Relaxed surfaces of NaFeGa4O8 (Pm)

Miller indices refer to the conventional cell with roughly a = 24.8 Å, b = 3.0 Å, c = 9.4 Å, beta = 121.8°. A slab's termination, or an adsorbate's site, needn't be the most stable one. Unless it was free, the lattice is the bulk crystal's, which may come from another functional.

A (100) slab (8 Fe, 32 Ga, 8 Na and 64 O atoms), relaxed in r2SCAN+U with the first 74 atoms held:
112
Lattice="6.0454 0 0 -3.0235 9.353 0 0 0 37.5672" pbc="T T F"
O -1.499 9.172 12.014
O 1.524 9.172 12.014
O 0.023 6.769 12.57
O 3.046 6.769 12.57
O 1.511 4.265 12.785
O 4.534 4.265 12.785
Na 1.488 1.907 13.407
Na 4.511 1.907 13.407
Ga 0.001 5.064 13.648
Ga 3.023 5.064 13.648
Fe -1.535 7.877 13.569
Fe 1.488 7.877 13.569
O -0.015 8.675 14.464
O 3.008 8.675 14.464
O -1.508 6.116 14.665
O 1.515 6.116 14.665
O 0 3.742 15.145
O 3.023 3.742 15.145
O 1.508 1.355 15.66
O 4.531 1.355 15.66
Ga 1.512 3.153 16.029
Ga 4.534 3.153 16.029
Ga -0.004 0.213 16.227
Ga 3.019 0.213 16.227
Ga -1.51 6.549 16.445
Ga 1.512 6.549 16.445
O -1.515 8.341 16.861
O 1.508 8.341 16.861
O 0.001 5.927 17.31
O 3.023 5.927 17.31
O 1.511 3.549 17.822
O 4.534 3.549 17.822
O -0.002 1.029 18.044
O 3.021 1.029 18.044
Na -0.003 8.001 18.682
Na 3.02 8.001 18.682
Ga 0 4.619 18.804
Ga 3.023 4.619 18.804
Ga 1.51 1.823 18.915
Ga 4.533 1.823 18.915
O -1.511 5.402 19.68
O 1.511 5.402 19.68
O 0 2.891 19.891
O 3.023 2.891 19.891
O 1.511 0.501 20.4
O 4.534 0.501 20.4
O -0.001 7.453 20.892
O 3.022 7.453 20.892
Ga -0.001 9.245 21.276
Ga 3.022 9.245 21.276
Ga -1.512 6.298 21.438
Ga 1.511 6.298 21.438
Ga 0 3.301 21.682
Ga 3.023 3.301 21.682
O 0 5.09 22.093
O 3.022 5.09 22.093
O 1.511 2.673 22.542
O 4.534 2.673 22.542
O 0 0.297 23.064
O 3.023 0.297 23.064
O -1.512 7.134 23.266
O 1.511 7.134 23.266
Na -1.512 4.759 23.912
Na 1.511 4.759 23.912
Ga 1.511 1.363 24.043
Ga 4.534 1.363 24.043
Ga -0.001 7.918 24.144
Ga 3.022 7.918 24.144
O 0 2.145 24.917
O 3.023 2.145 24.917
O -1.512 8.986 25.13
O 1.51 8.986 25.13
O 0 6.591 25.62
O 3.022 6.591 25.62
O 0 8.267 7.493
O 3.023 8.268 7.494
Ga -1.511 8.454 8.355
Ga 1.511 8.454 8.355
O 1.507 0.516 9.635
O 4.53 0.516 9.635
O -1.502 7.111 9.85
O 1.521 7.111 9.85
O -0.011 4.563 10.351
O 3.012 4.563 10.351
Fe 0.009 6.419 10.658
Fe 3.032 6.419 10.658
Fe -0.004 0.449 10.897
Fe 3.019 0.449 10.897
Fe 1.546 3.523 11.008
Fe 4.568 3.523 11.008
O -0.021 2.258 11.487
O 3.002 2.258 11.487
O 1.511 4.221 26.318
O 4.534 4.221 26.318
Ga 0 2.992 26.601
Ga 3.022 2.992 26.601
Ga -1.512 6.072 26.589
Ga 1.511 6.072 26.589
Ga 1.511 0.159 26.89
Ga 4.533 0.159 26.89
O 1.511 1.956 27.433
O 4.534 1.956 27.433
O -0.002 8.874 27.676
O 3.021 8.874 27.676
O -1.513 6.486 28.362
O 1.51 6.486 28.362
Ga -0.002 7.582 29.138
Ga 3.021 7.582 29.138
Na -0.001 0.872 29.67
Na 3.021 0.872 29.67
O -1.513 8.433 29.986
O 1.509 8.433 29.986

A (100) slab (8 Fe, 32 Ga, 8 Na and 64 O atoms, net moment 0.7 μB), relaxed in r2SCAN+U with the first 74 atoms held:
112
Lattice="6.0454 0 0 -3.0235 9.353 0 0 0 37.5672" pbc="T T F"
O -1.499 9.172 12.014
O 1.524 9.172 12.014
O 0.023 6.769 12.57
O 3.046 6.769 12.57
O 1.511 4.265 12.785
O 4.534 4.265 12.785
Na 1.488 1.907 13.407
Na 4.511 1.907 13.407
Ga 0.001 5.064 13.648
Ga 3.023 5.064 13.648
Fe -1.535 7.877 13.569
Fe 1.488 7.877 13.569
O -0.015 8.675 14.464
O 3.008 8.675 14.464
O -1.508 6.116 14.665
O 1.515 6.116 14.665
O 0 3.742 15.145
O 3.023 3.742 15.145
O 1.508 1.355 15.66
O 4.531 1.355 15.66
Ga 1.512 3.153 16.029
Ga 4.534 3.153 16.029
Ga -0.004 0.213 16.227
Ga 3.019 0.213 16.227
Ga -1.51 6.549 16.445
Ga 1.512 6.549 16.445
O -1.515 8.341 16.861
O 1.508 8.341 16.861
O 0.001 5.927 17.31
O 3.023 5.927 17.31
O 1.511 3.549 17.822
O 4.534 3.549 17.822
O -0.002 1.029 18.044
O 3.021 1.029 18.044
Na -0.003 8.001 18.682
Na 3.02 8.001 18.682
Ga 0 4.619 18.804
Ga 3.023 4.619 18.804
Ga 1.51 1.823 18.915
Ga 4.533 1.823 18.915
O -1.511 5.402 19.68
O 1.511 5.402 19.68
O 0 2.891 19.891
O 3.023 2.891 19.891
O 1.511 0.501 20.4
O 4.534 0.501 20.4
O -0.001 7.453 20.892
O 3.022 7.453 20.892
Ga -0.001 9.245 21.276
Ga 3.022 9.245 21.276
Ga -1.512 6.298 21.438
Ga 1.511 6.298 21.438
Ga 0 3.301 21.682
Ga 3.023 3.301 21.682
O 0 5.09 22.093
O 3.022 5.09 22.093
O 1.511 2.673 22.542
O 4.534 2.673 22.542
O 0 0.297 23.064
O 3.023 0.297 23.064
O -1.512 7.134 23.266
O 1.511 7.134 23.266
Na -1.512 4.759 23.912
Na 1.511 4.759 23.912
Ga 1.511 1.363 24.043
Ga 4.534 1.363 24.043
Ga -0.001 7.918 24.144
Ga 3.022 7.918 24.144
O 0 2.145 24.917
O 3.023 2.145 24.917
O -1.512 8.986 25.13
O 1.51 8.986 25.13
O 0 6.591 25.62
O 3.022 6.591 25.62
O -0.001 8.189 7.48
O 3.021 8.377 7.513
Ga 1.49 8.443 8.362
Ga -1.492 8.458 8.36
O 1.564 0.514 9.632
O 4.469 0.501 9.645
O -1.506 7.108 9.846
O 1.523 7.102 9.844
O -0.011 4.562 10.351
O 3.013 4.562 10.351
Fe 0.007 6.416 10.657
Fe 3.032 6.418 10.662
Fe 3.015 0.419 10.916
Fe 0.001 0.473 10.883
Fe 1.55 3.521 11.01
Fe 4.564 3.523 11.009
O 3.001 2.247 11.49
O -0.02 2.266 11.48
O 1.511 4.22 26.318
O 4.534 4.22 26.317
Ga 0 2.994 26.599
Ga 3.023 2.994 26.6
Ga -1.512 6.073 26.593
Ga 1.511 6.072 26.594
Ga 1.511 0.157 26.891
Ga 4.534 0.157 26.891
O 1.511 1.955 27.434
O 4.534 1.955 27.434
O -0.001 8.874 27.677
O 3.022 8.873 27.676
O -1.512 6.485 28.369
O 1.511 6.484 28.369
Ga -0.001 7.581 29.143
Ga 3.022 7.582 29.144
Na -0.001 0.875 29.652
Na 3.023 0.869 29.665
O -1.512 8.441 29.986
O 1.51 8.442 29.986

A (100) slab (8 Fe, 32 Ga, 8 Na and 64 O atoms), relaxed in r2SCAN+U with the first 64 atoms held:
112
Lattice="6.0454 0 0 -3.0235 9.353 0 0 0 35.3471" pbc="T T F"
O -1.515 8.341 11.701
O 1.508 8.341 11.701
O 0.001 5.927 12.15
O 3.023 5.927 12.15
O 1.511 3.549 12.662
O 4.534 3.549 12.662
O -0.002 1.029 12.885
O 3.021 1.029 12.885
Na -0.003 8.001 13.522
Na 3.02 8.001 13.522
Ga 0 4.619 13.644
Ga 3.023 4.619 13.644
Ga 1.51 1.823 13.755
Ga 4.533 1.823 13.755
O -1.511 5.402 14.52
O 1.511 5.402 14.52
O 0 2.891 14.731
O 3.023 2.891 14.731
O 1.511 0.501 15.24
O 4.534 0.501 15.24
O -0.001 7.453 15.732
O 3.022 7.453 15.732
Ga -0.001 9.245 16.116
Ga 3.022 9.245 16.116
Ga -1.512 6.298 16.278
Ga 1.511 6.298 16.278
Ga 0 3.301 16.522
Ga 3.023 3.301 16.522
O 0 5.09 16.933
O 3.022 5.09 16.933
O 1.511 2.673 17.382
O 4.534 2.673 17.382
O 0 0.297 17.904
O 3.023 0.297 17.904
O -1.512 7.134 18.106
O 1.511 7.134 18.106
Na -1.512 4.759 18.752
Na 1.511 4.759 18.752
Ga 1.511 1.363 18.883
Ga 4.534 1.363 18.883
Ga -0.001 7.918 18.984
Ga 3.022 7.918 18.984
O 0 2.145 19.757
O 3.023 2.145 19.757
O -1.512 8.986 19.971
O 1.51 8.986 19.971
O 0 6.591 20.46
O 3.022 6.591 20.46
O 1.511 4.194 20.962
O 4.534 4.194 20.962
Ga -1.512 5.987 21.339
Ga 1.511 5.987 21.339
Ga 0 3.038 21.513
Ga 3.023 3.038 21.513
Ga 1.51 0.046 21.761
Ga 4.533 0.046 21.761
O 1.511 1.834 22.174
O 4.534 1.834 22.174
O -0.002 8.774 22.625
O 3.021 8.774 22.625
O -1.513 6.4 23.122
O 1.51 6.4 23.122
O 0 3.873 23.334
O 3.023 3.873 23.334
O 0.076 6.797 7.525
O 2.945 6.796 7.526
O 1.509 4.001 7.806
O 4.532 4.066 7.79
Na -0.004 2.101 8.395
Na 3.023 2.099 8.397
Ga 0.015 4.967 8.383
Ga 3.003 4.966 8.38
Fe -1.513 7.636 8.423
Fe 1.509 7.656 8.422
O 0.053 8.727 9.129
O 2.965 8.726 9.13
O -1.511 6.102 9.556
O 1.51 6.083 9.567
O -0.001 3.78 10.078
O 3.02 3.78 10.078
O 1.51 1.335 10.411
O 4.532 1.359 10.437
Ga 1.51 3.15 10.869
Ga 4.532 3.165 10.873
Ga -0.012 0.211 11.041
Ga 3.031 0.211 11.041
Ga -1.511 6.528 11.312
Ga 1.512 6.528 11.313
Na 3.077 1.495 24.014
Na 0.009 1.595 24.126
Ga 0.038 7.413 24.097
Ga 3.058 7.412 24.096
Ga 1.502 4.628 24.234
Ga 4.533 4.618 24.213
O -1.466 8.31 24.944
O 1.567 8.311 24.96
O 0.084 5.732 25.185
O 3.121 5.688 25.208
O 4.407 3.023 25.46
O 1.254 3.207 25.67
Fe 2.845 2.63 26.521
Fe -0.28 2.905 26.733
Fe -1.378 8.798 26.806
Fe 1.634 8.88 26.81
O 3.003 0.792 26.861
O -0.122 1.024 26.923
Fe 0.349 5.834 27.121
Fe 3.403 5.809 27.135
O 0.104 7.67 27.413
O 3.153 7.715 27.375
O -1.078 4.673 27.544
O 1.884 5.042 27.728
